Relaxed point defects in LaScO3 (Pnma)

Each is one defect in a periodic cell, named by the atoms that it adds and removes. Nearby atoms may have rearranged, and its site needn't be the most stable one. Unless it was free, the lattice is the bulk crystal's, which may come from another functional.

One O vacancy (La16O47Sc16, charge +2), loosely relaxed in r2SCAN:
79
Lattice="0 0 11.3574 -5.7957 -8.0965 5.6787 5.7957 -8.0965 5.6787" pbc="T T T"
Sc -2.889 -4.038 2.872
La -0.256 -2.017 2.925
O 1.192 -3.609 4.008
O -1.705 -3.598 4.524
O -0.185 -6.072 5.112
Sc -0.01 -8.097 5.681
Sc 5.795 -8.094 5.69
La -2.648 -6.073 5.721
La 3.136 -6.072 5.733
Sc -0.008 -4.048 5.68
O 0.219 -2.018 6.238
O 1.687 -7.662 6.856
O 1.687 -4.484 6.857
O -4.115 -7.555 6.951
O 4.569 -7.657 7.326
O -1.251 -7.596 7.371
O -1.25 -4.548 7.368
O -2.705 -10.151 7.899
O 3.091 -10.12 7.976
Sc -2.9 -8.287 8.447
La 0.304 -6.072 8.429
Sc 2.892 -8.088 8.508
Sc 2.892 -4.057 8.508
La -0.211 -10.164 8.576
La -0.208 -1.981 8.575
O 2.744 -6.073 9.09
O 1.216 -11.707 9.726
O 1.191 -8.543 9.683
O -4.571 -8.413 9.663
O 1.191 -3.604 9.684
O -1.689 -11.691 10.177
O -1.743 -8.48 10.161
O 4.111 -8.509 10.17
O -1.741 -3.664 10.158
O -0.197 -14.169 10.797
O -0.249 -6.073 10.751
La 2.639 -10.051 11.219
La -3.123 -10.115 11.323
Sc -0.009 -8.09 11.343
Sc -0.009 -4.056 11.344
Sc -0.002 -12.148 11.368
Sc -5.776 -8.08 11.358
La 3.171 -6.072 11.441
La -2.599 -6.073 11.606
O 0.182 -10.12 11.945
O 0.181 -2.026 11.945
O -4.08 -7.672 12.548
O 1.703 -7.66 12.51
O 1.701 -4.487 12.512
O 1.678 -12.687 12.63
O -1.228 -12.586 13.005
O 4.621 -7.672 13.035
O -1.213 -7.628 13.016
O -1.214 -4.517 13.015
O 3.09 -10.091 13.578
O -2.704 -10.121 13.655
La 0.122 -14.171 14.103
Sc 2.896 -11.957 14.125
La 0.274 -6.074 14.146
Sc -2.89 -8.106 14.229
Sc 2.902 -8.078 14.198
Sc 2.901 -4.068 14.198
La -0.256 -10.124 14.283
O -3.081 -6.072 14.719
O 2.716 -6.073 14.755
O 1.224 -11.829 15.342
O -4.58 -8.535 15.404
O 1.191 -8.535 15.365
O -1.683 -11.732 15.846
O 4.106 -8.551 15.858
O -1.708 -8.546 15.884
O -0.172 -14.169 16.47
La -3.159 -10.191 16.9
Sc 0.019 -12.163 17.037
La 2.672 -10.129 17.001
O 0.219 -10.127 17.596
O 1.714 -12.57 18.228
O -1.174 -12.57 18.714
La 0.23 -14.17 19.834

One O vacancy (La16O47Sc16, charge +1, atomic moments summing to 0.4 μB), loosely relaxed in r2SCAN:
79
Lattice="0 0 11.3574 -5.7957 -8.0965 5.6787 5.7957 -8.0965 5.6787" pbc="T T T"
Sc -2.892 -4.049 2.856
La -0.261 -2.02 2.918
O 1.188 -3.611 4.002
O -1.704 -3.598 4.515
O -0.186 -6.073 5.104
Sc 5.792 -8.096 5.684
La -2.643 -6.074 5.741
La 3.147 -6.073 5.738
Sc -0.002 -4.047 5.678
O 0.213 -2.018 6.239
O 1.701 -7.663 6.847
O 1.7 -4.484 6.848
O -4.105 -7.605 6.898
O 4.589 -7.656 7.346
O -1.215 -7.633 7.355
O -1.216 -4.512 7.354
O -2.708 -10.12 7.932
O 3.088 -10.12 7.964
La 0.269 -6.072 8.444
Sc -2.902 -8.189 8.486
Sc 2.892 -8.088 8.515
Sc 2.891 -4.057 8.515
La -0.236 -10.144 8.572
La -0.235 -2.002 8.573
O 2.711 -6.073 9.096
O 1.2 -11.706 9.704
O -4.593 -8.469 9.67
O 1.188 -8.548 9.684
O 1.19 -3.598 9.686
O -1.701 -11.697 10.188
O -1.723 -8.505 10.182
O 4.094 -8.519 10.187
O -1.722 -3.64 10.179
O -0.199 -14.169 10.791
O -0.213 -6.073 10.776
La -3.136 -10.116 11.311
La 2.637 -10.085 11.258
Sc -0.004 -12.146 11.363
Sc -5.785 -8.083 11.36
Sc -0.002 -8.094 11.353
La 3.162 -6.073 11.433
Sc -0.003 -4.051 11.353
La -2.625 -6.072 11.496
O 0.186 -10.122 11.942
O 0.185 -2.023 11.942
O -4.078 -7.663 12.532
O 1.715 -7.667 12.512
O 1.713 -4.479 12.514
O 1.69 -12.637 12.577
O -1.207 -12.586 13.024
O 4.62 -7.673 13.041
O -1.206 -7.638 13.017
O -1.207 -4.508 13.017
O -2.708 -10.121 13.643
O 3.089 -10.122 13.611
La 0.207 -14.17 14.116
La 0.272 -6.074 14.131
Sc 2.894 -12.052 14.164
Sc -2.892 -8.097 14.214
Sc 2.899 -8.091 14.199
Sc 2.899 -4.054 14.199
La -0.261 -10.123 14.275
O -3.087 -6.073 14.753
O 2.714 -6.073 14.758
O 1.202 -11.773 15.347
O -4.596 -8.535 15.381
O 1.187 -8.534 15.358
O -1.701 -11.722 15.864
O -1.706 -8.547 15.874
O 4.093 -8.545 15.868
O -0.187 -14.169 16.466
La -3.161 -10.154 16.937
Sc 0.011 -12.159 17.038
La 2.659 -10.129 16.987
Sc -0.002 -8.098 17.035
O 0.213 -10.127 17.596
O 1.717 -12.578 18.211
O -1.177 -12.568 18.718
La 0.246 -14.167 19.821

One La vacancy (La15O48Sc16, charge -3), loosely relaxed in r2SCAN:
79
Lattice="0 0 11.3574 -5.7957 -8.0965 5.6787 5.7957 -8.0965 5.6787" pbc="T T T"
La -0.277 -2 2.912
O 1.173 -3.654 3.982
O -1.7 -3.594 4.498
O -0.249 -6.074 5.086
Sc -0.003 -8.1 5.683
Sc -0.005 -4.047 5.685
La -2.664 -6.068 5.765
La 3.21 -6.076 5.812
O 0.211 -2.04 6.252
O -3.944 -7.838 6.686
O 1.666 -7.634 6.856
O 1.665 -4.516 6.855
O 4.458 -7.801 7.207
O -1.184 -7.696 7.352
O -1.185 -4.452 7.352
O -2.718 -10.12 7.95
O 3.057 -10.134 7.987
Sc 2.882 -12.142 8.523
Sc -2.984 -8.058 8.516
Sc 2.914 -8.068 8.512
La 0.175 -6.07 8.455
Sc 2.913 -4.082 8.512
La -0.289 -10.127 8.576
La -0.289 -2.026 8.576
O -2.849 -6.075 9.063
O 2.608 -6.075 9.099
O 1.161 -11.716 9.645
O -4.532 -8.674 9.742
O 1.179 -8.545 9.691
O 1.18 -3.602 9.692
O -1.691 -11.685 10.154
O -1.706 -8.528 10.201
O 4.096 -8.521 10.193
O -1.706 -3.618 10.202
O -0.172 -14.171 10.736
O -0.188 -6.074 10.821
La 2.625 -10.155 11.306
La -3.119 -10.146 11.304
Sc -5.76 -8.074 11.302
Sc 0.011 -16.149 11.403
Sc 0.012 -12.193 11.402
Sc 0.01 -8.109 11.358
La -2.624 -6.076 11.382
La 3.217 -6.07 11.373
Sc 0.011 -4.039 11.357
O 0.189 -10.114 11.944
O 0.189 -2.034 11.944
O 1.848 -12.406 12.37
O -4.037 -7.674 12.499
O 1.741 -7.647 12.501
O 1.737 -4.503 12.505
O -1.339 -12.446 12.885
O 4.641 -7.755 13.065
O -1.165 -7.67 13.055
O -1.166 -4.478 13.054
O 3.078 -10.124 13.63
O -2.737 -10.112 13.663
La 0.292 -6.076 14.128
Sc 2.813 -12.187 14.195
Sc -2.913 -8.103 14.2
Sc 2.914 -8.104 14.191
La -0.275 -10.147 14.271
O -3.11 -6.075 14.777
O 2.738 -6.074 14.777
O -4.634 -8.529 15.323
O 1.173 -8.495 15.337
O 1.267 -11.569 15.424
O 4.105 -8.56 15.832
O -1.695 -11.725 15.867
O -1.703 -8.556 15.858
O -0.194 -14.17 16.772
Sc 0.036 -12.17 16.981
La -3.175 -10.102 16.982
La 2.678 -10.092 16.985
O 0.21 -10.107 17.609
O 1.759 -12.571 18.178
O -1.156 -12.489 18.742
La 0.244 -14.166 19.719
Sc -2.882 -12.14 19.869

One La vacancy (La15O48Sc16, charge -2, atomic moments summing to 0.9 μB), loosely relaxed in r2SCAN:
79
Lattice="0 0 11.3574 -5.7957 -8.0965 5.6787 5.7957 -8.0965 5.6787" pbc="T T T"
La -0.262 -2.012 2.92
O 1.174 -3.652 3.987
O -1.703 -3.588 4.495
O -0.241 -6.074 5.088
Sc -5.746 -8.051 5.68
Sc -0.005 -8.101 5.682
La -2.652 -6.077 5.749
Sc -0.002 -4.047 5.682
La 3.185 -6.07 5.766
O 0.193 -2.038 6.246
O -3.942 -7.835 6.683
O 1.678 -7.636 6.848
O 1.676 -4.513 6.852
O 4.475 -7.759 7.218
O -1.185 -4.444 7.35
O -1.183 -7.703 7.353
O -2.729 -10.119 7.978
O 3.088 -10.106 7.957
Sc -2.889 -12.142 8.52
Sc 2.893 -12.14 8.514
Sc 2.868 -8.07 8.538
Sc -2.984 -8.048 8.516
La 0.149 -6.074 8.472
Sc 2.871 -4.077 8.536
La -0.303 -10.12 8.566
La -0.302 -2.026 8.565
O -2.834 -6.074 9.063
O 2.597 -6.073 9.1
O 1.173 -11.703 9.636
O -4.54 -8.659 9.742
O 1.177 -8.556 9.691
O 1.181 -3.592 9.694
O -1.703 -11.708 10.205
O -1.707 -8.524 10.202
O 4.091 -8.507 10.184
O -1.702 -3.622 10.196
O -0.156 -14.17 10.728
O -0.179 -6.074 10.832
La -3.15 -10.126 11.28
La 2.64 -10.14 11.322
Sc -5.772 -8.072 11.307
Sc 0.047 -12.194 11.362
Sc 0.009 -8.114 11.36
La -2.614 -6.069 11.389
La 3.199 -6.077 11.379
Sc 0.008 -4.035 11.361
O 0.19 -10.128 11.944
O 0.191 -2.02 11.943
O 1.854 -12.408 12.362
O -4.029 -7.691 12.489
O 1.743 -7.666 12.507
O 1.745 -4.481 12.507
O -1.318 -12.49 12.9
O 4.646 -7.783 13.091
O -1.161 -7.683 13.055
O -1.16 -4.464 13.056
O -2.705 -10.139 13.631
O 3.065 -10.126 13.656
La 0.283 -6.074 14.118
Sc 2.812 -12.196 14.197
Sc -2.903 -8.107 14.193
Sc 2.906 -8.102 14.196
La -0.263 -10.139 14.278
O -3.093 -6.075 14.757
O 2.731 -6.074 14.764
O -4.623 -8.544 15.312
O 1.173 -8.496 15.343
O 1.255 -11.584 15.42
O -1.704 -11.737 15.862
O -1.702 -8.563 15.851
O 4.09 -8.537 15.883
O -0.214 -14.17 16.82
Sc 0.025 -12.172 16.985
La -3.156 -10.099 17
La 2.647 -10.125 16.958
O 0.192 -10.11 17.604
O 1.762 -12.555 18.173
O -1.151 -12.461 18.767
La 0.256 -14.173 19.694

One Sc vacancy (La16O48Sc15, charge -3), relaxed in r2SCAN:
79
Lattice="0 0 11.3574 -5.7957 -8.0965 5.6787 5.7957 -8.0965 5.6787" pbc="T T T"
La -0.259 -1.945 2.769
O 1.169 -3.585 3.979
O -1.712 -3.635 4.515
O -0.231 -6.073 5.142
La -2.681 -6.104 5.716
Sc 0.015 -4.033 5.688
Sc -0.001 -0.002 5.679
La 3.398 -6.308 5.76
O 0.189 -2.019 6.299
O 1.739 -7.723 6.832
O 1.744 -4.522 6.813
O -3.907 -7.675 6.872
O -1.203 -4.491 7.341
O -1.093 -7.732 7.421
O 4.561 -7.674 7.542
O -2.72 -10.129 7.924
O 3.094 -10.125 7.983
La 0.271 -6.044 8.405
La -0.265 -10.134 8.546
Sc -2.85 -8.11 8.531
Sc -2.898 -4.051 8.518
Sc 2.897 -4.05 8.516
Sc 2.877 -8.095 8.573
La -0.317 -1.902 8.722
O -3.041 -6.076 9.095
O 2.63 -6.063 9.13
O 1.157 -3.599 9.647
O 1.209 -11.676 9.697
O 1.153 -8.584 9.689
O -4.629 -8.522 9.652
O -1.684 -11.629 10.159
O -1.716 -8.573 10.236
O -1.726 -3.62 10.198
O 4.025 -8.505 10.286
O -0.221 -6.101 10.722
O -0.168 -14.03 10.785
La -3.19 -10.141 11.282
La 2.642 -10.146 11.294
Sc 0.01 -4.095 11.345
Sc -0.009 -12.104 11.369
Sc 0 -8.099 11.356
La -2.643 -6.053 11.419
La 3.19 -6.056 11.429
O 0.168 -2.168 11.926
O 0.221 -10.097 11.991
O -4.027 -7.691 12.428
O 1.726 -12.579 12.516
O 1.717 -7.625 12.476
O 1.686 -4.568 12.553
O -1.153 -7.615 13.024
O -1.209 -4.523 13.015
O -1.159 -12.6 13.065
O 4.629 -7.675 13.064
O -2.632 -10.135 13.582
O 3.04 -10.122 13.62
La 0.317 -14.295 13.991
Sc -2.878 -8.103 14.141
Sc 2.849 -8.088 14.182
La 0.266 -6.064 14.167
Sc -2.897 -4.05 14.196
Sc 2.898 -4.051 14.196
La -0.273 -10.154 14.308
O -3.094 -6.073 14.728
O 2.719 -6.069 14.789
O -4.561 -8.525 15.172
O 1.091 -8.464 15.291
O 1.201 -11.708 15.371
O 3.904 -8.524 15.843
O -1.746 -11.677 15.9
O -1.74 -8.476 15.881
O -0.189 -14.178 16.415
Sc -0.016 -12.164 17.026
La 2.677 -10.098 16.997
La -3.397 -9.894 16.952
Sc -0.001 -8.099 17.035
O 0.229 -10.125 17.571
O 1.712 -12.562 18.198
O -1.169 -12.612 18.735
La 0.26 -14.251 19.944

One Sc vacancy (La16O48Sc15, charge -2, atomic moments summing to 0.9 μB), loosely relaxed in r2SCAN:
79
Lattice="0 0 11.3574 -5.7957 -8.0965 5.6787 5.7957 -8.0965 5.6787" pbc="T T T"
La -0.253 -1.954 2.789
O 1.172 -3.587 3.981
O -1.707 -3.634 4.513
O -0.227 -6.073 5.146
La -2.674 -6.091 5.714
Sc 0.017 -4.035 5.687
Sc 0 -0.003 5.678
La 3.37 -6.277 5.756
O 0.191 -2.02 6.296
O 1.742 -7.725 6.829
O 1.744 -4.521 6.814
O -3.913 -7.678 6.865
O -1.204 -4.486 7.338
O -1.097 -7.734 7.422
O 4.567 -7.677 7.534
O -2.717 -10.131 7.929
O 3.097 -10.126 7.98
La 0.269 -6.038 8.4
La -0.263 -10.143 8.544
Sc -2.851 -8.111 8.534
Sc -2.897 -4.05 8.518
Sc 2.897 -4.051 8.517
Sc 2.869 -8.103 8.569
La -0.32 -1.92 8.71
O -3.043 -6.077 9.092
O 2.644 -6.07 9.122
O 1.159 -3.601 9.646
O 1.211 -11.676 9.703
O 1.158 -8.586 9.69
O -4.626 -8.523 9.656
O -1.683 -11.649 10.164
O -1.716 -8.572 10.233
O -1.722 -3.616 10.194
O 4.035 -8.508 10.271
O -0.215 -6.098 10.722
O -0.178 -14.04 10.785
La -3.192 -10.148 11.281
La 2.646 -10.146 11.293
Sc 0.005 -4.093 11.338
Sc -0.007 -12.106 11.375
Sc 0 -8.099 11.357
La 3.191 -6.053 11.43
La -2.644 -6.048 11.422
O 0.179 -2.158 11.929
O 0.216 -10.1 11.991
O -4.035 -7.689 12.442
O 1.722 -12.582 12.52
O 1.716 -7.626 12.48
O 1.682 -4.549 12.548
O -1.16 -7.614 13.022
O -1.211 -4.521 13.011
O -1.159 -12.598 13.068
O 4.626 -7.675 13.058
O -2.644 -10.129 13.59
O 3.042 -10.121 13.622
La 0.319 -14.279 14.007
Sc -2.871 -8.096 14.145
Sc 2.851 -8.088 14.179
La 0.259 -6.058 14.169
Sc -2.898 -4.051 14.196
Sc 2.898 -4.05 14.196
La -0.27 -10.158 14.315
O -3.097 -6.072 14.732
O 2.715 -6.067 14.783
O -4.568 -8.522 15.179
O 1.097 -8.462 15.292
O 1.202 -11.713 15.373
O -1.746 -11.679 15.898
O -1.742 -8.474 15.884
O 3.91 -8.517 15.851
O -0.191 -14.178 16.419
Sc -0.018 -12.163 17.026
La 2.674 -10.11 16.996
La -3.368 -9.919 16.955
Sc -0.001 -8.099 17.035
O 0.227 -10.124 17.568
O 1.706 -12.563 18.2
O -1.173 -12.612 18.731
La 0.254 -14.242 19.925

One interstitial O atom (La16O49Sc16, charge -2), loosely relaxed in r2SCAN:
81
Lattice="0 0 11.3574 -5.7957 -8.0965 5.6787 5.7957 -8.0965 5.6787" pbc="T T T"
La -0.211 -1.976 2.892
O 1.149 -3.64 3.974
O -1.712 -3.6 4.492
O -0.313 -6.088 5.17
La -2.895 -5.936 5.637
La 3.144 -6.107 5.743
Sc -0.033 -4.054 5.677
Sc -0.21 -8.106 5.773
O -2.25 -7.991 6.246
O 0.16 -2.028 6.243
O 1.751 -7.704 6.775
O 1.696 -4.511 6.807
O -4.428 -7.435 7.089
O 4.511 -7.621 7.295
O -1.195 -4.385 7.364
O 3.092 -10.115 7.92
O -0.653 -7.904 7.945
O -2.725 -10.124 8
Sc -2.782 -8.04 8.337
Sc 2.877 -8.093 8.491
La 0.3 -5.971 8.453
Sc -2.875 -4.031 8.544
La -0.236 -10.102 8.638
La -0.262 -1.982 8.585
O -2.986 -6.05 9.048
O 2.719 -6.06 9.076
O 1.183 -3.59 9.633
O 1.264 -11.773 9.722
O -4.583 -8.53 9.693
O 1.331 -8.597 9.808
O 4.136 -8.531 10.14
O -1.711 -11.723 10.164
O -1.683 -3.545 10.201
O -1.78 -8.47 10.282
O -0.116 -14.147 10.728
O -0.148 -6.03 10.773
La -3.182 -10.095 11.186
Sc -0.037 -12.13 11.338
La 2.656 -10.1 11.289
Sc -5.785 -8.105 11.336
Sc -0.004 -8.071 11.33
Sc 0.01 -16.162 11.387
La -2.611 -6.099 11.385
La 3.142 -6.076 11.409
Sc 0.027 -4.004 11.357
O 0.168 -10.103 11.843
O 0.264 -1.987 11.932
O -4.085 -7.673 12.499
O 1.732 -4.487 12.493
O 1.633 -12.457 12.599
O 1.683 -7.642 12.555
O -1.197 -7.566 12.947
O -1.219 -12.604 12.984
O 4.61 -7.683 13.031
O -1.141 -4.456 13.033
O -2.727 -10.146 13.499
O 3.05 -10.091 13.649
Sc -2.893 -12.106 14.145
Sc -2.838 -8.146 14.128
Sc -2.87 -4.027 14.141
La 0.206 -14.161 14.163
La -0.141 -10.155 14.21
Sc 2.881 -8.075 14.208
La 0.21 -6.095 14.185
Sc 2.891 -4.05 14.171
O -3.039 -6.083 14.664
O 2.665 -6.062 14.769
O 1.229 -11.717 15.423
O -4.524 -8.497 15.393
O 1.236 -8.527 15.418
O -1.449 -8.786 15.465
O -1.685 -11.764 15.824
O 4.121 -8.504 15.849
O -0.195 -14.177 16.524
La -3.045 -10.069 16.93
La 2.581 -10.026 16.945
Sc -0.004 -12.143 17.05
O 0.119 -10.142 17.627
O 1.702 -12.588 18.204
O -1.204 -12.608 18.704
La 0.298 -14.187 19.757

One interstitial O atom (La16O49Sc16, charge -1, atomic moments summing to 0.9 μB), loosely relaxed in r2SCAN:
81
Lattice="0 0 11.3574 -5.7957 -8.0965 5.6787 5.7957 -8.0965 5.6787" pbc="T T T"
La -0.236 -1.998 2.893
O 1.143 -3.647 3.973
O -1.735 -3.617 4.51
O -0.293 -6.087 5.149
La -2.852 -5.92 5.643
Sc -0.092 -8.106 5.701
La 3.162 -6.089 5.733
Sc -0.032 -4.051 5.67
Sc -0.002 -0.004 5.66
O 0.16 -2.027 6.238
O -2.054 -7.989 6.417
O 1.753 -7.688 6.765
O 1.699 -4.498 6.812
O -4.357 -7.449 7.024
O 4.53 -7.633 7.303
O -1.192 -4.419 7.362
O 3.094 -10.115 7.921
O -0.739 -7.894 7.903
O -2.738 -10.126 8.009
Sc -2.86 -8.056 8.441
Sc 2.872 -8.093 8.487
La 0.325 -5.929 8.472
Sc -2.882 -4.027 8.538
La -0.252 -10.168 8.618
La -0.256 -1.978 8.583
O 2.716 -6.057 9.071
O -3.026 -6.048 9.066
O 1.179 -3.606 9.628
O 1.242 -11.771 9.706
O 1.25 -8.575 9.728
O -4.605 -8.522 9.677
O -1.718 -11.727 10.173
O 4.101 -8.52 10.156
O -1.679 -3.555 10.189
O -1.797 -8.472 10.285
O -0.13 -14.15 10.734
O -0.158 -6.031 10.772
La -3.191 -10.109 11.211
Sc -0.033 -12.134 11.34
La 2.637 -10.095 11.285
Sc -0.01 -8.076 11.321
Sc 0.013 -16.168 11.378
La -2.621 -6.088 11.401
La 3.146 -6.068 11.408
Sc 0.025 -4.004 11.358
O 0.17 -10.103 11.848
O 0.265 -1.992 11.936
O -4.096 -7.673 12.505
O 1.697 -7.663 12.525
O 1.737 -4.475 12.486
O 1.66 -12.471 12.567
O -1.204 -12.591 12.998
O 4.611 -7.672 13.029
O -1.193 -7.581 12.959
O -1.145 -4.449 13.034
O -2.72 -10.141 13.516
O 3.069 -10.096 13.632
La 0.214 -14.168 14.144
Sc -2.852 -8.137 14.134
Sc -2.878 -4.028 14.145
Sc -2.882 -12.107 14.15
La -0.177 -10.137 14.212
Sc 2.89 -8.08 14.193
La 0.221 -6.083 14.159
Sc 2.881 -4.057 14.177
O -3.052 -6.079 14.683
O 2.671 -6.07 14.759
O 1.215 -11.707 15.396
O -4.505 -8.512 15.416
O 1.227 -8.53 15.393
O -1.503 -8.745 15.533
O -1.699 -11.744 15.84
O 4.123 -8.511 15.842
O -0.199 -14.173 16.506
La 2.612 -10.058 16.936
Sc 0.004 -12.142 17.037
La -3.046 -10.096 16.957
O 0.152 -10.137 17.62
O 1.704 -12.582 18.198
O -1.191 -12.577 18.712
La 0.285 -14.175 19.764

One interstitial La atom (La17O48Sc16, charge +3), loosely relaxed in r2SCAN:
81
Lattice="0 0 11.3574 -5.7957 -8.0965 5.6787 5.7957 -8.0965 5.6787" pbc="T T T"
Sc 2.854 -3.989 2.892
La -0.204 -1.911 2.866
O 1.205 -3.48 3.998
O -1.682 -3.678 4.489
O -0.054 -6.072 5.091
La -2.34 -6.072 5.507
Sc 0.071 -4.001 5.637
La 3.172 -6.072 5.698
O 0.202 -2.003 6.188
O -3.872 -7.846 6.586
O 1.79 -7.722 6.751
O 1.789 -4.422 6.752
O -1.076 -7.768 7.335
O -1.076 -4.376 7.334
O 4.695 -7.608 7.374
O -2.741 -10.119 7.931
O 3.146 -10.111 7.959
La -0.29 -10.137 8.513
Sc 2.738 -8.204 8.463
Sc -2.806 -8.15 8.483
La 0.13 -6.071 8.463
Sc -2.806 -3.995 8.483
Sc 2.738 -3.939 8.464
La -0.29 -2.008 8.513
O -2.837 -6.072 8.831
O 2.51 -6.072 9.065
O 1.153 -11.721 9.575
O -4.639 -8.295 9.588
O 1.166 -8.597 9.662
O 1.168 -3.547 9.664
O -1.752 -11.72 10.226
O -1.708 -8.528 10.159
O 4.078 -8.316 10.173
O -1.706 -3.615 10.157
O -0.203 -6.072 10.796
O -0.065 -14.169 10.854
Sc -0.031 -12.047 11.218
Sc -0.031 -0.097 11.217
La -3.137 -10.065 11.301
La 2.662 -10.143 11.261
Sc -0.017 -8.108 11.335
La -2.671 -6.071 11.338
Sc -0.017 -4.035 11.334
Sc -5.767 -8.126 11.428
La 3.024 -6.071 11.841
O 0.194 -10.129 11.898
O 0.194 -2.014 11.899
O 1.922 -12.396 12.266
O -4.017 -7.732 12.466
O 1.646 -7.703 12.571
O 1.643 -4.442 12.574
O -1.207 -7.661 12.971
O -1.209 -4.484 12.968
O -1.1 -12.634 13.055
O 4.61 -7.766 13.122
La 0.959 -14.17 13.176
O -2.649 -10.13 13.637
O 3.057 -10.122 13.609
La 0.176 -6.071 14.067
La -0.204 -10.231 14.223
Sc 2.854 -8.156 14.249
Sc -2.865 -8.11 14.151
Sc -2.865 -4.034 14.151
O -3.027 -6.073 14.675
O 2.697 -6.072 14.652
La -1.089 -14.17 14.983
O 1.16 -11.941 15.271
O -4.644 -8.52 15.252
O 1.205 -8.662 15.354
O -1.683 -8.467 15.848
O -1.717 -11.924 15.851
O 4.042 -8.521 15.905
La -3.136 -10.097 16.94
O -0.149 -14.168 16.991
La 2.658 -10.177 16.977
Sc 0.071 -8.142 16.994
Sc 0.029 -12.113 17.107
O 0.202 -10.139 17.547
O 1.777 -12.51 18.147
O -1.188 -12.474 18.799
La 0.301 -14.168 19.753

One interstitial La atom (La17O48Sc16, charge +2, atomic moments summing to 0.8 μB), loosely relaxed in r2SCAN:
81
Lattice="0 0 11.3574 -5.7957 -8.0965 5.6787 5.7957 -8.0965 5.6787" pbc="T T T"
Sc 2.861 -4.004 2.886
La -0.21 -1.919 2.871
O 1.197 -3.497 3.99
O -1.674 -3.655 4.478
O -0.086 -6.072 5.095
La -2.401 -6.072 5.533
Sc 0.062 -4.006 5.637
La 3.183 -6.072 5.717
Sc 0.028 -0.039 5.766
O 0.206 -2.011 6.195
O -3.863 -7.932 6.567
O 1.79 -7.733 6.74
O 1.79 -4.411 6.741
O -1.08 -7.766 7.34
O -1.081 -4.377 7.338
O 4.686 -7.623 7.358
O -2.734 -10.125 7.947
O 3.147 -10.108 7.96
La -0.286 -10.124 8.517
Sc -2.826 -8.151 8.481
Sc 2.758 -8.182 8.458
La 0.138 -6.07 8.462
Sc -2.827 -3.992 8.481
Sc 2.759 -3.962 8.458
La -0.286 -2.022 8.517
O -2.85 -6.071 8.839
O 2.531 -6.072 9.021
O 1.154 -11.705 9.576
O -4.642 -8.318 9.606
O 1.172 -8.571 9.663
O 1.173 -3.573 9.665
O -1.755 -11.713 10.225
O -1.712 -8.523 10.159
O 4.081 -8.32 10.184
O -1.71 -3.62 10.157
O -0.066 -14.169 10.827
O -0.206 -6.072 10.8
Sc -0.035 -12.027 11.224
Sc -0.035 -0.118 11.222
La -3.137 -10.072 11.302
La 2.658 -10.132 11.271
Sc -0.023 -8.105 11.337
La -2.683 -6.071 11.332
Sc -0.024 -4.039 11.338
La 3.017 -6.072 11.746
O 0.169 -10.111 11.894
O 0.17 -2.033 11.895
O 1.93 -12.308 12.249
O -4.001 -7.751 12.46
O 1.649 -7.706 12.564
O 1.648 -4.439 12.566
O -1.109 -12.619 13.037
O -1.202 -7.652 12.981
O -1.204 -4.493 12.98
La 0.967 -14.17 13.093
O 4.623 -7.794 13.14
O -2.648 -10.133 13.638
O 3.063 -10.114 13.625
La 0.199 -6.072 14.071
La -0.209 -10.223 14.228
Sc -2.87 -8.115 14.155
Sc 2.861 -8.14 14.243
Sc -2.87 -4.029 14.155
O -3.052 -6.073 14.676
O 2.702 -6.072 14.69
La -1.019 -14.17 14.998
O 1.158 -11.917 15.29
O 1.197 -8.645 15.347
O -4.642 -8.536 15.252
O -1.674 -8.489 15.836
O -1.712 -11.92 15.86
O 4.041 -8.528 15.904
La -3.139 -10.109 16.949
La 2.658 -10.169 16.98
Sc 0.062 -8.138 16.995
O -0.116 -14.168 17.065
Sc 0.028 -12.104 17.123
O 0.206 -10.131 17.554
O 1.793 -12.49 18.141
O -1.175 -12.446 18.817
La 0.284 -14.167 19.742

One interstitial Sc atom (La16O48Sc17, charge +3), loosely relaxed in r2SCAN:
81
Lattice="0 0 11.3574 -5.7957 -8.0965 5.6787 5.7957 -8.0965 5.6787" pbc="T T T"
Sc -2.886 -4.044 2.866
La -0.212 -2.023 2.863
O 1.16 -3.684 3.934
O -1.695 -3.562 4.653
O -0.14 -6.131 5.086
Sc 0.294 -4.287 5.628
Sc -5.751 -8.086 5.742
La 3.17 -6.218 5.686
La -2.634 -6 5.778
Sc -1.403 -2.283 6.179
O 0.478 -2.039 6.31
O -4.08 -7.585 6.838
O 1.761 -7.755 6.87
O 1.778 -4.663 6.884
O -1.111 -4.252 7.249
O -1.167 -7.683 7.345
O 4.639 -7.739 7.438
O -2.764 -10.119 7.966
O 3.085 -10.125 8.06
La -0.386 -10.129 8.455
Sc -2.923 -8.062 8.496
Sc 2.915 -8.116 8.543
La 0.255 -6.099 8.473
Sc 2.928 -4.119 8.554
La -0.093 -2.001 8.883
O -3.014 -5.997 8.968
O 2.708 -6.144 9.186
O 1.062 -11.719 9.641
O 1.042 -8.484 9.631
O -4.666 -8.429 9.613
O 1.241 -3.668 9.733
O -1.791 -11.817 10.193
O -1.815 -8.418 10.195
O -1.676 -3.541 10.158
O 4.079 -8.792 10.45
O -0.227 -14.211 10.802
O -0.265 -6.023 10.775
La 1.936 -10.064 11.078
Sc -0.176 -7.969 11.347
Sc -0.137 -12.25 11.352
La -2.949 -10.112 11.368
Sc -5.645 -7.98 11.355
La -2.695 -5.979 11.37
Sc 0.017 -4.059 11.399
La 3.161 -6.128 11.492
O -0.213 -10.103 11.84
O 0.237 -2.026 11.872
O 1.661 -12.438 12.471
O 1.619 -7.77 12.487
O 1.693 -4.553 12.524
O -4.06 -7.561 12.558
O -1.211 -12.633 13.045
O 4.666 -7.734 13.028
O -1.251 -7.594 13.023
O -1.187 -4.429 13.069
O 3.136 -10.109 13.408
O -2.733 -10.132 13.709
La 0.292 -14.146 14.126
La 0.272 -6.105 14.086
Sc 2.907 -12.08 14.175
Sc 2.919 -8.151 14.164
Sc -2.88 -8.047 14.228
Sc 2.879 -4.088 14.186
La -0.292 -10.13 14.308
O 2.727 -6.137 14.683
O -3.096 -6.03 14.846
O 1.237 -11.706 15.362
O 1.245 -8.589 15.369
O -4.537 -8.489 15.44
O -1.648 -8.549 15.842
O -1.661 -11.721 15.851
O 4.111 -8.562 15.873
O -0.17 -14.164 16.461
Sc 0.011 -12.149 17.026
La -3.076 -10.133 16.964
La 2.645 -10.123 17.036
Sc 0.019 -8.126 17.025
O 0.151 -10.137 17.565
O 1.727 -12.525 18.225
O -1.19 -12.551 18.696
La 0.253 -14.146 19.818
